Relaxed structures: P63/mmc Ta2GaC(0001) on Fm-3m BaTe(100)

15 cells of Ta2GaC(0001) on 5 of BaTe(100), with [25-70] along [01-3]; the film is strained by +1.4% and −2.4% in the plane and +0.5% along its normal. The learned potential PET-MAD placed the film on the substrate, for up to three pairs of terminations. DFT then relaxed up to 6 Å on each side of the interface, with the rest of the substrate held and the rest of the film rigid, and the same atoms of each slab alone.

The interface (30 Ba, 30 C, 30 Ga, 60 Ta and 30 Te atoms), relaxed in r2SCAN+rVV10:
180
Lattice="4.9642 9.9285 0 -9.9285 4.9642 0 0 0 46.08" pbc="T T F"
Te -9.924 4.969 7.047
Te -4.959 4.969 7.047
Te 0.005 4.969 7.047
Te -4.959 9.933 7.047
Te 0.005 9.933 7.047
Ba -2.476 2.485 7.126
Ba -7.44 7.449 7.126
Ba -2.476 7.449 7.126
Ba 2.488 7.449 7.126
Ba -2.476 12.414 7.126
Te -2.478 2.489 10.548
Ba -9.922 4.97 10.528
Ba -4.958 4.97 10.528
Ba 0.006 4.97 10.528
Te -7.443 7.453 10.548
Te -2.478 7.453 10.548
Te 2.486 7.453 10.548
Ba -4.958 9.934 10.528
Ba 0.007 9.934 10.528
Te -2.478 12.417 10.548
Te 0 0 14.05
Ba -2.482 2.482 14.05
Te -4.964 4.964 14.05
Te 0 4.964 14.05
Ba -7.446 7.446 14.05
Ba -2.482 7.446 14.05
Ba 2.482 7.446 14.05
Te -4.964 9.928 14.05
Te 0 9.928 14.05
Ba -2.482 12.411 14.05
Ba 0 0 17.56
Te -2.482 2.482 17.56
Ba -4.964 4.964 17.56
Ba 0 4.964 17.56
Te -7.446 7.446 17.56
Te -2.482 7.446 17.56
Te 2.482 7.446 17.56
Ba -4.964 9.928 17.56
Ba 0 9.928 17.56
Te -2.482 12.411 17.56
Ba -2.459 2.51 21.047
Te 0.049 4.931 20.976
Te -9.924 4.963 21.014
Ba 2.456 7.469 21.041
Te -5.012 9.962 20.977
Te -4.992 4.908 21.12
Ba -7.415 7.415 21.05
Ba -2.474 7.439 21.076
Te 0.032 9.978 21.122
Ba -2.496 12.378 21.058
Ba 0.088 5.088 24.403
Te -2.454 7.418 24.395
Ba -4.975 9.741 24.39
Ba 4.939 9.907 24.437
Ba -4.737 4.93 24.634
Ba -0.179 9.915 24.64
Te -2.035 2.625 25.244
Te -7.302 7.385 25.163
Te 2.366 7.46 25.197
Te -2.882 12.266 25.199
Ta -2.473 7.436 27.416
Ta -0.497 1.466 27.61
Ta -3.516 2.13 27.624
Ta 1.492 3.771 27.586
Ta -1.508 4.437 27.579
Ta -7.454 5.771 27.591
Ta 0.526 6.792 27.576
Ta -5.468 8.074 27.578
Ta 2.487 9.083 27.597
Ta -3.436 10.436 27.585
Ta -6.434 11.063 27.591
Ta -1.433 12.742 27.612
Ta -4.423 13.396 27.602
Ta -4.485 5.123 27.726
Ta -0.479 9.76 27.727
C -0.19 3.24 28.803
C -3.143 3.882 28.841
C -9.117 5.219 28.829
C 1.817 5.549 28.785
C -1.172 6.223 28.75
C -4.132 6.911 28.8
C -7.133 7.525 28.804
C 3.8 7.857 28.791
C 0.84 8.508 28.846
C -2.181 9.168 28.804
C -5.128 9.845 28.793
C 2.808 10.855 28.817
C -3.137 12.172 28.821
C -6.156 4.564 28.874
C -0.187 11.524 28.898
Ta 0.131 5.002 30.037
Ta -3.826 8.632 30.05
Ta -1.842 2.68 30.084
Ta -4.817 3.344 30.108
Ta -7.816 3.998 30.082
Ta -2.826 5.681 30.056
Ta -5.825 6.34 30.08
Ta -8.808 6.981 30.065
Ta 2.133 7.297 30.076
Ta -0.872 7.95 30.053
Ta -6.809 9.301 30.054
Ta 4.106 9.615 30.064
Ta 1.152 10.281 30.089
Ta -1.868 10.948 30.09
Ta -4.832 11.602 30.063
Ga -0.551 1.452 32.234
Ga -3.53 2.114 32.234
Ga 1.434 3.769 32.234
Ga -1.544 4.431 32.234
Ga -4.523 5.093 32.234
Ga -7.501 5.755 32.234
Ga 0.442 6.747 32.234
Ga -2.537 7.409 32.234
Ga -5.516 8.071 32.234
Ga 2.427 9.064 32.234
Ga -0.551 9.726 32.234
Ga -3.53 10.388 32.234
Ga -6.508 11.05 32.234
Ga -1.544 12.705 32.234
Ga -4.523 13.367 32.234
Ta -1.837 2.684 34.392
Ta -4.816 3.346 34.392
Ta -7.794 4.008 34.392
Ta 0.148 5.001 34.392
Ta -2.83 5.662 34.392
Ta -5.809 6.324 34.392
Ta -8.787 6.986 34.392
Ta 2.134 7.317 34.392
Ta -0.844 7.979 34.392
Ta -3.823 8.641 34.392
Ta -6.801 9.303 34.392
Ta 4.12 9.634 34.392
Ta 1.141 10.296 34.392
Ta -1.837 10.958 34.392
Ta -4.816 11.62 34.392
C -0.172 3.237 35.657
C -3.151 3.899 35.657
C -6.129 4.561 35.657
C -9.108 5.223 35.657
C 1.813 5.554 35.657
C -1.165 6.215 35.657
C -4.144 6.877 35.657
C -7.122 7.539 35.657
C 3.799 7.87 35.657
C 0.821 8.532 35.657
C -2.158 9.194 35.657
C -5.137 9.856 35.657
C 2.806 10.849 35.657
C -0.172 11.511 35.657
C -3.151 12.173 35.657
Ta -0.492 1.477 36.903
Ta -3.471 2.139 36.903
Ta 1.493 3.794 36.903
Ta -1.485 4.456 36.903
Ta -4.464 5.117 36.903
Ta -7.442 5.779 36.903
Ta 0.501 6.772 36.903
Ta -2.478 7.434 36.903
Ta -5.457 8.096 36.903
Ta 2.486 9.089 36.903
Ta -0.492 9.751 36.903
Ta -3.471 10.413 36.903
Ta -6.449 11.075 36.903
Ta -1.485 12.729 36.903
Ta -4.464 13.391 36.903
Ga -1.814 2.69 39.039
Ga -4.792 3.352 39.039
Ga -7.771 4.014 39.039
Ga 0.172 5.007 39.039
Ga -2.806 5.669 39.039
Ga -5.785 6.331 39.039
Ga -8.764 6.992 39.039
Ga 2.158 7.324 39.039
Ga -0.821 7.985 39.039
Ga -3.799 8.647 39.039
Ga -6.778 9.309 39.039
Ga 4.144 9.64 39.039
Ga 1.165 10.302 39.039
Ga -1.813 10.964 39.039
Ga -4.792 11.626 39.039

The strained slab of P63/mmc Ta2GaC(0001) alone (30 C, 30 Ga and 60 Ta atoms), relaxed in r2SCAN+rVV10:
120
Lattice="4.9642 9.9285 0 -9.9285 4.9642 0 0 0 25.6" pbc="T T F"
Ta -0.5 1.46 7.134
Ta -3.479 2.122 7.134
Ta 1.486 3.776 7.134
Ta -1.493 4.438 7.134
Ta -4.471 5.1 7.134
Ta -7.45 5.762 7.134
Ta 0.493 6.755 7.134
Ta -2.486 7.417 7.134
Ta -5.464 8.079 7.134
Ta 2.478 9.072 7.134
Ta -0.5 9.733 7.134
Ta -3.479 10.395 7.134
Ta -6.457 11.057 7.134
Ta -1.493 12.712 7.134
Ta -4.471 13.374 7.134
C -0.189 3.218 8.31
C -3.167 3.88 8.31
C -6.146 4.542 8.31
C -9.124 5.204 8.31
C 1.797 5.535 8.31
C -1.182 6.197 8.31
C -4.16 6.859 8.31
C -7.139 7.52 8.31
C 3.783 7.851 8.31
C 0.804 8.513 8.31
C -2.175 9.175 8.31
C -5.153 9.837 8.31
C 2.79 10.83 8.31
C -0.189 11.492 8.31
C -3.167 12.154 8.31
Ta -1.861 2.661 9.561
Ta -4.84 3.322 9.561
Ta -7.818 3.984 9.561
Ta 0.124 4.977 9.561
Ta -2.854 5.639 9.561
Ta -5.833 6.301 9.561
Ta -8.811 6.963 9.561
Ta 2.11 7.294 9.561
Ta -0.868 7.956 9.561
Ta -3.847 8.618 9.561
Ta -6.825 9.28 9.561
Ta 4.096 9.611 9.561
Ta 1.117 10.272 9.561
Ta -1.861 10.934 9.561
Ta -4.84 11.596 9.561
Ga -0.558 1.438 11.733
Ga -3.537 2.1 11.733
Ga 1.428 3.755 11.733
Ga -1.551 4.417 11.733
Ga -4.529 5.079 11.733
Ga -7.508 5.741 11.733
Ga 0.435 6.733 11.733
Ga -2.544 7.395 11.733
Ga -5.522 8.057 11.733
Ga 2.421 9.05 11.733
Ga -0.558 9.712 11.733
Ga -3.537 10.374 11.733
Ga -6.515 11.036 11.733
Ga -1.551 12.69 11.733
Ga -4.529 13.352 11.733
Ta -1.844 2.67 13.892
Ta -4.822 3.332 13.892
Ta -7.801 3.994 13.892
Ta 0.142 4.986 13.892
Ta -2.837 5.648 13.892
Ta -5.815 6.31 13.892
Ta -8.794 6.972 13.892
Ta 2.128 7.303 13.892
Ta -0.851 7.965 13.892
Ta -3.83 8.627 13.892
Ta -6.808 9.289 13.892
Ta 4.113 9.62 13.892
Ta 1.135 10.282 13.892
Ta -1.844 10.944 13.892
Ta -4.822 11.605 13.892
C -0.179 3.223 15.156
C -3.158 3.885 15.156
C -6.136 4.547 15.156
C -9.115 5.209 15.156
C 1.807 5.539 15.156
C -1.172 6.201 15.156
C -4.151 6.863 15.156
C -7.129 7.525 15.156
C 3.792 7.856 15.156
C 0.814 8.518 15.156
C -2.165 9.18 15.156
C -5.143 9.842 15.156
C 2.8 10.835 15.156
C -0.179 11.497 15.156
C -3.158 12.158 15.156
Ta -0.499 1.463 16.402
Ta -3.478 2.125 16.402
Ta 1.487 3.78 16.402
Ta -1.492 4.441 16.402
Ta -4.47 5.103 16.402
Ta -7.449 5.765 16.402
Ta 0.494 6.758 16.402
Ta -2.485 7.42 16.402
Ta -5.463 8.082 16.402
Ta 2.48 9.075 16.402
Ta -0.499 9.737 16.402
Ta -3.478 10.399 16.402
Ta -6.456 11.06 16.402
Ta -1.492 12.715 16.402
Ta -4.47 13.377 16.402
Ga -1.82 2.676 18.538
Ga -4.799 3.338 18.538
Ga -7.777 4 18.538
Ga 0.165 4.993 18.538
Ga -2.813 5.655 18.538
Ga -5.792 6.317 18.538
Ga -8.77 6.978 18.538
Ga 2.151 7.309 18.538
Ga -0.827 7.971 18.538
Ga -3.806 8.633 18.538
Ga -6.785 9.295 18.538
Ga 4.137 9.626 18.538
Ga 1.158 10.288 18.538
Ga -1.82 10.95 18.538
Ga -4.799 11.612 18.538

The interface (30 Ba, 30 C, 30 Ga, 60 Ta and 30 Te atoms), relaxed in r2SCAN+rVV10:
180
Lattice="4.9642 9.9285 0 -9.9285 4.9642 0 0 0 46.08" pbc="T T F"
Te -9.924 4.969 7.027
Te -4.959 4.969 7.027
Te 0.005 4.969 7.027
Te -4.959 9.933 7.027
Te 0.005 9.933 7.027
Ba -2.476 2.485 7.107
Ba -7.44 7.449 7.107
Ba -2.476 7.449 7.107
Ba 2.488 7.449 7.107
Ba -2.476 12.414 7.107
Te -2.478 2.489 10.528
Ba -9.922 4.97 10.508
Ba -4.958 4.97 10.508
Ba 0.006 4.97 10.508
Te -7.443 7.453 10.528
Te -2.478 7.453 10.528
Te 2.486 7.453 10.528
Ba -4.958 9.934 10.508
Ba 0.007 9.934 10.508
Te -2.478 12.417 10.528
Te 0 0 14.03
Ba -2.482 2.482 14.03
Te -4.964 4.964 14.03
Te 0 4.964 14.03
Ba -7.446 7.446 14.03
Ba -2.482 7.446 14.03
Ba 2.482 7.446 14.03
Te -4.964 9.928 14.03
Te 0 9.928 14.03
Ba -2.482 12.411 14.03
Ba 0 0 17.54
Te -2.482 2.482 17.54
Ba -4.964 4.964 17.54
Ba 0 4.964 17.54
Te -7.446 7.446 17.54
Te -2.482 7.446 17.54
Te 2.482 7.446 17.54
Ba -4.964 9.928 17.54
Ba 0 9.928 17.54
Te -2.482 12.411 17.54
Ba -2.466 2.523 21.049
Te -9.916 4.973 21.017
Te -4.955 4.988 21.01
Te 0.029 4.99 21.042
Ba -7.44 7.434 21.043
Ba 2.479 7.485 21.042
Te -4.968 9.937 20.965
Ba -2.445 7.484 21.073
Te 0.021 9.975 21.081
Ba -2.477 12.422 21.092
Ba -5.079 9.976 24.366
Ba -0.139 0.141 24.508
Te -2.453 2.672 24.546
Ba -4.888 4.972 24.485
Ba 0.093 4.991 24.553
Te -7.37 7.34 24.607
Te 2.513 7.454 24.618
Te -2.465 7.713 24.617
Ba 0.163 9.973 24.644
Te -2.618 12.356 24.744
Ga -6.605 6.722 27.246
Ga -1.866 8.31 27.328
Ga 0.014 2.884 27.43
Ga -3.028 3.47 27.391
Ga 2.019 4.864 27.437
Ga 2.919 10.213 27.383
Ga -3.091 11.632 27.409
Ga -5.968 4.057 27.504
Ga -9.108 4.68 27.52
Ga -3.973 6.209 27.47
Ga 0.854 7.81 27.46
Ga -5.088 9.547 27.541
Ga -0.066 11.498 27.486
Ga -6.019 12.422 27.473
Ga -1.033 5.669 27.582
Ta -7.316 5.27 29.638
Ta -5.354 7.588 29.609
Ta 2.582 8.562 29.639
Ta -0.385 9.251 29.587
Ta -3.357 9.902 29.632
Ta 1.619 11.571 29.647
Ta -0.389 0.988 29.671
Ta 1.608 3.276 29.702
Ta -1.383 3.945 29.694
Ta -4.343 4.59 29.746
Ta 0.63 6.235 29.714
Ta -2.366 6.92 29.667
Ta -6.363 10.582 29.713
Ta -1.41 12.241 29.68
Ta -4.359 12.887 29.68
C -1.695 2.182 30.912
C -4.676 2.827 30.911
C 0.298 4.481 30.927
C -2.673 5.175 30.927
C -5.658 5.83 30.898
C -8.637 6.479 30.892
C 2.277 6.835 30.928
C -0.691 7.495 30.877
C -3.683 8.149 30.867
C -6.64 8.805 30.896
C 4.256 9.139 30.888
C 1.274 9.798 30.857
C -1.681 10.456 30.862
C -4.66 11.11 30.89
C -2.698 13.456 30.906
Ta -0.025 2.731 32.147
Ta -8.959 4.732 32.134
Ta -3.995 6.404 32.138
Ta -6.963 7.04 32.131
Ta 0.965 8.054 32.129
Ta -2.003 8.707 32.116
Ta -4.979 9.353 32.127
Ta 2.945 10.344 32.131
Ta -0.027 11.005 32.12
Ta -3 11.669 32.137
Ta -5.977 12.342 32.145
Ta -3.001 3.396 32.158
Ta -5.988 4.064 32.156
Ta 1.968 5.056 32.161
Ta -1.016 5.729 32.154
Ga -0.326 0.986 34.296
Ga -1.319 3.965 34.296
Ga -4.297 4.627 34.296
Ga -7.276 5.289 34.296
Ga 0.667 6.281 34.296
Ga -2.311 6.943 34.296
Ga -5.29 7.605 34.296
Ga -8.268 8.267 34.296
Ga 2.653 8.598 34.296
Ga -0.326 9.26 34.296
Ga -3.304 9.922 34.296
Ga -6.283 10.584 34.296
Ga 1.66 11.577 34.296
Ga -1.319 12.238 34.296
Ga -4.297 12.9 34.296
Ta -0.031 2.74 36.433
Ta -3.01 3.402 36.433
Ta -5.988 4.064 36.433
Ta -8.967 4.726 36.433
Ta 1.954 5.057 36.433
Ta -1.024 5.719 36.433
Ta -4.003 6.38 36.433
Ta -6.981 7.042 36.433
Ta 0.962 8.035 36.433
Ta -2.017 8.697 36.433
Ta -4.995 9.359 36.433
Ta 2.947 10.352 36.433
Ta -0.031 11.014 36.433
Ta -3.01 11.676 36.433
Ta -5.988 12.338 36.433
C -1.692 2.184 37.687
C -4.671 2.846 37.687
C 0.293 4.501 37.687
C -2.685 5.163 37.687
C -5.664 5.825 37.687
C -8.642 6.487 37.687
C 2.279 6.817 37.687
C -0.699 7.479 37.687
C -3.678 8.141 37.687
C -6.657 8.803 37.687
C 4.265 9.134 37.687
C 1.286 9.796 37.687
C -1.692 10.458 37.687
C -4.671 11.12 37.687
C -2.685 13.437 37.687
Ta -0.369 0.972 38.964
Ta 1.616 3.289 38.964
Ta -1.362 3.95 38.964
Ta -4.341 4.612 38.964
Ta -7.319 5.274 38.964
Ta 0.624 6.267 38.964
Ta -2.355 6.929 38.964
Ta -5.333 7.591 38.964
Ta 2.609 8.584 38.964
Ta -0.369 9.246 38.964
Ta -3.348 9.908 38.964
Ta -6.326 10.569 38.964
Ta 1.617 11.562 38.964
Ta -1.362 12.224 38.964
Ta -4.341 12.886 38.964

The strained slab of P63/mmc Ta2GaC(0001) alone (30 C, 30 Ga and 60 Ta atoms), relaxed in r2SCAN+rVV10:
120
Lattice="4.9642 9.9285 0 -9.9285 4.9642 0 0 0 25.6" pbc="T T F"
Ga -0.017 2.807 7.001
Ga -2.995 3.469 7.001
Ga -5.974 4.131 7.001
Ga -8.953 4.793 7.001
Ga 1.969 5.123 7.001
Ga -1.01 5.785 7.001
Ga -3.988 6.447 7.001
Ga -6.967 7.109 7.001
Ga 0.976 8.102 7.001
Ga -2.003 8.764 7.001
Ga -4.981 9.426 7.001
Ga 2.962 10.419 7.001
Ga -0.017 11.081 7.001
Ga -2.995 11.742 7.001
Ga -5.974 12.404 7.001
Ta -0.325 1.048 9.234
Ta -3.304 1.71 9.234
Ta 1.66 3.364 9.234
Ta -1.318 4.026 9.234
Ta -4.297 4.688 9.234
Ta -7.276 5.35 9.234
Ta 0.667 6.343 9.234
Ta -2.311 7.005 9.234
Ta -5.29 7.667 9.234
Ta 2.653 8.659 9.234
Ta -0.325 9.321 9.234
Ta -3.304 9.983 9.234
Ta -6.283 10.645 9.234
Ta -1.318 12.3 9.234
Ta -4.297 12.962 9.234
C -1.633 2.267 10.467
C -4.612 2.928 10.467
C 0.353 4.583 10.467
C -2.626 5.245 10.467
C -5.605 5.907 10.467
C -8.583 6.569 10.467
C 2.338 6.9 10.467
C -0.64 7.562 10.467
C -3.619 8.224 10.467
C -6.597 8.886 10.467
C 4.324 9.216 10.467
C 1.345 9.878 10.467
C -1.633 10.54 10.467
C -4.612 11.202 10.467
C -2.626 13.519 10.467
Ta 0.033 2.822 11.711
Ta -2.946 3.484 11.711
Ta -5.925 4.146 11.711
Ta -8.903 4.808 11.711
Ta 2.018 5.139 11.711
Ta -0.96 5.8 11.711
Ta -3.939 6.462 11.711
Ta -6.917 7.124 11.711
Ta 1.025 8.117 11.711
Ta -1.953 8.779 11.711
Ta -4.932 9.441 11.711
Ta 3.011 10.434 11.711
Ta 0.033 11.096 11.711
Ta -2.946 11.757 11.711
Ta -5.925 12.419 11.711
Ga -0.271 1.066 13.869
Ga -3.25 1.727 13.869
Ga -1.264 4.044 13.869
Ga -4.242 4.706 13.869
Ga -7.221 5.368 13.869
Ga 0.722 6.361 13.869
Ga -2.257 7.023 13.869
Ga -5.235 7.685 13.869
Ga -8.214 8.347 13.869
Ga 2.707 8.677 13.869
Ga -0.271 9.339 13.869
Ga -3.25 10.001 13.869
Ga -6.228 10.663 13.869
Ga -1.264 12.318 13.869
Ga -4.242 12.98 13.869
Ta 0.023 2.819 16.006
Ta -2.955 3.481 16.006
Ta -5.934 4.143 16.006
Ta -8.912 4.805 16.006
Ta 2.009 5.136 16.006
Ta -0.97 5.798 16.006
Ta -3.948 6.46 16.006
Ta -6.927 7.122 16.006
Ta 1.016 8.114 16.006
Ta -1.962 8.776 16.006
Ta -4.941 9.438 16.006
Ta 3.002 10.431 16.006
Ta 0.023 11.093 16.006
Ta -2.955 11.755 16.006
Ta -5.934 12.417 16.006
C -1.638 2.264 17.26
C -4.616 2.925 17.26
C 0.348 4.58 17.26
C -2.631 5.242 17.26
C -5.609 5.904 17.26
C -8.588 6.566 17.26
C 2.334 6.897 17.26
C -0.645 7.559 17.26
C -3.623 8.221 17.26
C -6.602 8.883 17.26
C 4.319 9.213 17.26
C 1.341 9.875 17.26
C -1.638 10.537 17.26
C -4.616 11.199 17.26
C -2.631 13.516 17.26
Ta -0.315 1.051 18.537
Ta -3.293 1.713 18.537
Ta 1.671 3.368 18.537
Ta -1.308 4.03 18.537
Ta -4.286 4.692 18.537
Ta -7.265 5.354 18.537
Ta 0.678 6.346 18.537
Ta -2.3 7.008 18.537
Ta -5.279 7.67 18.537
Ta 2.664 8.663 18.537
Ta -0.315 9.325 18.537
Ta -3.293 9.987 18.537
Ta -6.272 10.649 18.537
Ta -1.308 12.303 18.537
Ta -4.286 12.965 18.537
